Relaxed structures: Cu2Al3 with Co on 4 of 8 Cu sites and Zn on 4 of 12 Al sites

The cell and atoms relaxed within their starting symmetry. The learned potential PET-MAD chose the sites of any additives.

The crystal (Al2CoCuZn), relaxed in r2SCAN:
{"group": "P3m1", "cell": {"a": 4.037, "c": 4.876}, "sites": [["Al", "1a", 0, 0, 0.0551], ["Al", "1c", "2/3", "1/3", 0.6216], ["Co", "1c", "2/3", "1/3", 0.1189], ["Cu", "1b", "1/3", "2/3", 0.8531], ["Zn", "1b", "1/3", "2/3", 0.3513]]}
